Relaxed surfaces of SnO2 (Pnma)

Miller indices refer to the conventional cell with roughly a = 19.8 Å, b = 3.2 Å, c = 4.7 Å. A slab's termination, or an adsorbate's site, needn't be the most stable one. Unless it was free, the lattice is the bulk crystal's, which may come from another functional.

A (100) slab (16 O and 8 Sn atoms), relaxed in r2SCAN+rVV10:
24
Lattice="3.1954 0 0 0 4.7737 0 0 0 33.2272" pbc="T T F"
O 2.397 0.83 7.092
Sn 0.799 0.221 8.124
O 2.397 3.883 8.981
O 0.799 1.574 9.629
Sn 2.397 2.545 10.517
O 0.799 3.481 11.429
O 2.397 1.09 11.967
Sn 0.799 0.161 12.883
O 2.397 4.002 13.802
O 0.799 1.594 14.341
Sn 2.397 2.555 15.244
O 0.799 3.415 16.255
O 2.397 1.359 16.972
Sn 0.799 2.218 17.983
O 2.397 3.18 18.886
O 0.799 0.772 19.425
Sn 2.397 4.612 20.345
O 0.799 3.684 21.26
O 2.397 1.293 21.798
Sn 0.799 2.229 22.71
O 2.397 3.2 23.598
O 0.799 0.89 24.246
Sn 2.397 4.552 25.104
O 0.799 3.944 26.135

A (301) slab (48 O and 24 Sn atoms), relaxed in r2SCAN+rVV10:
72
Lattice="3.1954 0 0 0 24.286 0 0 0 25.8826" pbc="T T F"
O 0.799 19.059 6.933
O 2.397 10.336 7.374
O 0.799 5.469 7.943
O 0.799 1.494 8.088
O 0.799 8.026 8.14
Sn 2.397 18.902 8.093
Sn 2.397 6.773 8.27
Sn 0.799 10.132 8.522
O 2.397 16.811 8.545
O 2.397 21.007 8.502
O 0.799 12.195 8.97
Sn 0.799 22.177 9.001
O 2.397 23.471 8.972
Sn 2.397 1.286 9.235
O 0.799 14.658 9.434
Sn 2.397 13.391 9.452
O 0.799 18.757 9.592
O 2.397 3.37 9.67
Sn 0.799 4.574 9.918
O 2.397 9.772 9.932
Sn 0.799 16.748 9.855
O 2.397 5.967 10.101
O 0.799 1.077 10.67
O 0.799 21.913 10.978
O 2.397 16.396 11.165
O 2.397 12.97 11.388
O 0.799 4.378 11.932
O 0.799 8.112 11.906
Sn 2.397 9.437 11.947
O 0.799 10.749 12.252
O 2.397 19.701 12.307
Sn 2.397 21.802 12.31
O 2.397 23.803 12.557
Sn 0.799 0.833 12.676
Sn 0.799 12.735 12.689
O 2.397 2.14 12.914
O 0.799 14.75 12.969
Sn 2.397 4.155 13.193
Sn 2.397 16.058 13.207
O 0.799 17.374 13.326
O 2.397 6.141 13.63
Sn 0.799 19.374 13.572
O 0.799 21.475 13.575
Sn 0.799 7.453 13.936
O 2.397 8.778 13.976
O 2.397 12.513 13.95
O 0.799 3.92 14.495
O 0.799 0.494 14.718
O 2.397 19.263 14.904
O 2.397 15.813 15.213
O 0.799 10.924 15.782
Sn 2.397 0.142 16.028
O 0.799 7.118 15.951
Sn 2.397 12.316 15.965
O 0.799 13.52 16.212
O 2.397 22.419 16.29
O 2.397 2.232 16.449
Sn 0.799 3.499 16.431
Sn 0.799 15.604 16.648
O 2.397 4.695 16.913
O 0.799 17.705 16.911
Sn 2.397 19 16.882
O 0.799 0.079 17.338
Sn 2.397 6.758 17.361
O 0.799 20.169 17.38
Sn 0.799 10.117 17.613
O 2.397 8.864 17.743
O 2.397 15.396 17.795
Sn 0.799 22.274 17.79
O 2.397 11.421 17.94
O 0.799 6.554 18.509
O 2.397 22.117 18.949

A (401) slab (64 O and 32 Sn atoms), relaxed in r2SCAN+rVV10:
96
Lattice="3.1954 0 0 0 27.3739 0 0 0 28.792" pbc="T T F"
O 0.799 23.186 6.968
O 0.799 2.532 7.252
Sn 2.397 23.115 8.136
Sn 2.397 2.53 8.416
O 2.397 7.157 8.43
O 2.397 25.225 8.433
O 2.397 0.371 8.459
O 2.397 14.26 8.55
O 2.397 4.609 8.66
Sn 0.799 5.969 8.742
O 2.397 20.985 8.654
Sn 0.799 26.489 8.712
O 0.799 12.041 9.591
O 0.799 22.986 9.627
Sn 0.799 14.197 9.711
O 0.799 18.84 9.78
O 0.799 2.383 9.872
O 0.799 16.316 9.852
Sn 0.799 20.994 9.943
O 0.799 9.504 10.004
Sn 2.397 10.837 9.988
Sn 2.397 17.595 10.067
O 0.799 26.458 10.712
O 0.799 5.955 10.794
O 2.397 14.001 11.159
O 2.397 20.75 11.296
Sn 0.799 2.437 11.867
O 2.397 3.765 11.936
O 2.397 1.122 12.047
O 2.397 10.494 11.977
Sn 2.397 5.774 12.076
O 2.397 7.867 12.117
Sn 0.799 9.118 12.122
O 2.397 17.516 12.052
Sn 2.397 26.469 12.052
O 2.397 24.377 12.25
Sn 2.397 14.067 13.202
O 0.799 15.418 13.224
Sn 2.397 20.816 13.338
O 0.799 22.11 13.343
O 0.799 26.264 13.345
O 0.799 5.823 13.392
Sn 0.799 17.445 13.369
O 0.799 19.478 13.395
O 0.799 12.772 13.458
Sn 0.799 24.16 13.558
O 0.799 2.551 13.933
O 0.799 9.268 14.134
O 2.397 17.372 14.658
O 2.397 24.089 14.859
Sn 2.397 2.48 15.234
O 2.397 13.868 15.334
O 2.397 0.376 15.447
O 2.397 4.53 15.449
O 2.397 7.162 15.397
Sn 2.397 9.194 15.423
O 2.397 20.817 15.4
Sn 0.799 5.824 15.454
O 2.397 11.222 15.568
Sn 0.799 12.573 15.59
O 0.799 2.263 16.542
Sn 0.799 0.171 16.74
O 0.799 9.124 16.74
Sn 2.397 17.522 16.67
O 0.799 18.773 16.675
Sn 0.799 20.866 16.716
O 0.799 25.518 16.745
O 0.799 16.146 16.815
O 0.799 22.875 16.856
Sn 2.397 24.203 16.925
O 0.799 5.889 17.495
O 0.799 12.639 17.633
O 2.397 20.685 17.998
O 2.397 0.181 18.08
Sn 0.799 9.045 18.725
Sn 2.397 5.646 18.849
Sn 0.799 15.803 18.804
O 2.397 17.136 18.787
O 2.397 10.323 18.94
O 2.397 24.257 18.92
O 2.397 7.8 19.012
Sn 2.397 12.443 19.081
O 2.397 3.654 19.165
O 2.397 14.598 19.201
Sn 2.397 0.151 20.08
O 0.799 5.655 20.138
Sn 2.397 20.671 20.05
O 0.799 22.031 20.132
O 0.799 12.38 20.242
O 0.799 26.269 20.333
O 0.799 1.415 20.359
O 0.799 19.483 20.362
Sn 0.799 24.11 20.376
Sn 0.799 3.525 20.656
O 2.397 24.108 21.54
O 2.397 3.454 21.824

A (100) slab (32 O and 16 Sn atoms), relaxed in r2SCAN+rVV10 with the first 26 atoms held:
48
Lattice="3.1954 0 0 0 4.7737 0 0 0 52.8413" pbc="T T F"
O 0.799 3.424 16.28
O 2.397 1.35 16.947
Sn 0.799 2.184 17.978
O 2.397 3.126 18.901
O 0.799 0.717 19.397
Sn 2.397 4.579 20.337
O 0.799 3.674 21.277
O 2.397 1.287 21.758
Sn 0.799 2.192 22.698
O 2.397 3.104 23.638
O 0.799 0.739 24.134
Sn 2.397 4.571 25.056
O 0.799 3.737 26.087
O 2.397 1.037 26.754
Sn 0.799 0.203 27.785
O 2.397 4.034 28.708
O 0.799 1.67 29.204
Sn 2.397 2.582 30.144
O 0.799 3.487 31.084
O 2.397 1.1 31.565
Sn 0.799 0.195 32.505
O 2.397 4.057 33.445
O 0.799 1.647 33.941
Sn 2.397 2.59 34.863
O 0.799 3.424 35.894
O 2.397 1.35 36.561
O 2.397 0.86 7.097
Sn 0.799 0.252 8.129
O 2.397 3.913 8.987
O 0.799 1.605 9.635
Sn 2.397 2.576 10.523
O 0.799 3.511 11.437
O 2.397 1.118 11.971
Sn 0.799 0.194 12.889
O 2.397 4.038 13.814
O 0.799 1.633 14.338
Sn 2.397 2.587 15.249
Sn 0.799 2.187 37.592
O 2.397 3.141 38.503
O 0.799 0.735 39.027
Sn 2.397 4.58 39.953
O 0.799 3.656 40.871
O 2.397 1.263 41.405
Sn 0.799 2.198 42.318
O 2.397 3.169 43.207
O 0.799 0.861 43.854
Sn 2.397 4.522 44.712
O 0.799 3.914 45.744
